Relaxed structures from a DFT study of these cases:
- bulk wurtzite AlN; stress-free
- bulk bcc W; stress-free
- a shorted capacitor of wurtzite AlN (0001) between W(110) electrodes; 10 cation planes thick, bcc W strained to fit the film, abrupt single-domain model

They can include metastable forms, forms that only their symmetry keeps from distorting, and reference structures, such as a clean host or a free molecule. Many lattices were held, and may come from another functional. Learned potentials proposed many of the starting structures, and made any amorphous part.

A periodic stack of film and electrode (50 Al, 50 N and 30 W atoms), relaxed in r2SCAN+rVV10 with its third lattice vector free:
130
Lattice="0 5.3705 0 -7.7517 2.6853 0 4.2641 -0.9489 36.5555" pbc="T T T"
N -1.469 2.682 1.842
N -6.142 5.318 1.841
N -4.576 2.662 1.867
N -3.019 5.328 1.891
N 0.088 5.338 1.85
Al -1.472 0.876 2.434
Al -4.579 6.222 2.439
Al -6.126 3.546 2.466
Al -3.018 3.551 2.468
Al 0.078 3.551 2.454
N -1.468 0.867 4.333
N -6.125 3.547 4.349
N 0.079 3.549 4.342
N -4.581 6.231 4.335
N -3.023 3.541 4.353
Al -4.575 2.648 4.943
Al -1.471 2.651 4.943
Al -6.125 5.338 4.945
Al -3.023 5.34 4.928
Al 0.075 5.339 4.942
N -4.576 2.65 6.831
N -1.472 2.651 6.831
N -6.125 5.336 6.832
N -3.024 5.338 6.822
N 0.075 5.336 6.831
Al -1.475 0.861 7.426
Al -6.126 3.545 7.428
Al -3.024 3.548 7.422
Al 0.076 3.546 7.428
Al -4.574 6.23 7.426
N -1.476 0.859 9.316
N -6.126 3.544 9.317
N -3.025 3.546 9.313
N 0.076 3.545 9.317
N -4.575 6.229 9.316
Al -4.575 2.649 9.912
Al -1.476 2.65 9.913
Al -6.125 5.335 9.914
Al -3.025 5.334 9.914
Al 0.074 5.335 9.914
N -4.577 2.649 11.803
N -1.477 2.649 11.803
N -6.127 5.335 11.803
N -3.027 5.334 11.804
N 0.073 5.335 11.804
Al -1.477 0.859 12.4
Al -6.128 3.544 12.4
Al -3.027 3.544 12.401
Al 0.073 3.544 12.4
Al -4.578 6.23 12.401
N -1.479 0.859 14.29
N 1.622 0.86 14.289
N -3.03 3.544 14.291
N 0.071 3.544 14.289
N -4.58 6.23 14.291
Al -1.478 2.649 14.889
Al 1.621 2.649 14.888
Al -4.582 2.65 14.889
Al -3.03 5.335 14.887
Al 0.072 5.334 14.885
N -1.48 2.648 16.78
N 1.619 2.649 16.78
N -4.585 2.65 16.781
N -3.032 5.334 16.777
N 0.07 5.332 16.775
Al -1.479 0.855 17.373
Al 1.614 0.86 17.38
Al -3.032 3.543 17.375
Al 0.07 3.546 17.38
Al -4.581 6.229 17.376
N -1.478 0.851 19.258
N 1.604 0.864 19.273
N -3.033 3.541 19.263
N 0.071 3.547 19.272
N -4.58 6.232 19.266
Al -1.48 2.639 19.854
Al -4.594 2.656 19.855
Al 1.624 2.656 19.87
Al -3.027 5.333 19.859
Al 0.06 5.332 19.882
N -1.482 2.625 21.735
N -4.612 2.667 21.738
N -3.025 5.325 21.75
N 1.629 2.671 21.77
N 0.053 5.329 21.798
Al -1.497 0.85 22.429
Al 1.589 0.892 22.404
Al -3.049 3.51 22.363
Al 0.059 3.526 22.394
Al -4.547 6.263 22.381
W -0.198 4.931 24.931
W 2.454 0.386 24.992
W -2.84 1.367 24.984
W -0.251 2.257 24.993
W 2.37 3.078 24.978
W -2.77 4.05 25.038
W 1.09 1.328 27.192
W -4.078 2.228 27.223
W -1.487 3.127 27.198
W 1.083 4.02 27.2
W -4.083 4.922 27.214
W -1.482 5.816 27.216
W -0.198 4.922 29.432
W 2.378 0.447 29.451
W -0.193 2.237 29.457
W 2.378 3.132 29.451
W -2.784 4.026 29.463
W -2.781 6.713 29.457
W 3.686 -0.472 31.704
W 1.092 1.338 31.673
W 3.673 2.222 31.695
W -1.483 3.159 31.685
W 1.105 4.027 31.69
W -1.491 5.845 31.699
W 2.425 0.322 33.908
W -0.215 2.354 33.911
W 2.321 3.047 33.91
W -2.796 4.062 33.879
W -0.204 5.042 33.931
W -2.754 6.692 33.878
N -1.868 2.548 35.791
N -3.374 5.318 35.839
N 1.216 2.619 35.887
N 2.758 -0.047 36.049
N -0.298 5.248 36.065
Al -3.436 1.728 36.524
Al 2.787 1.734 36.493
Al -1.843 4.376 36.501
Al 1.24 4.392 36.547
Al -0.304 1.657 36.55
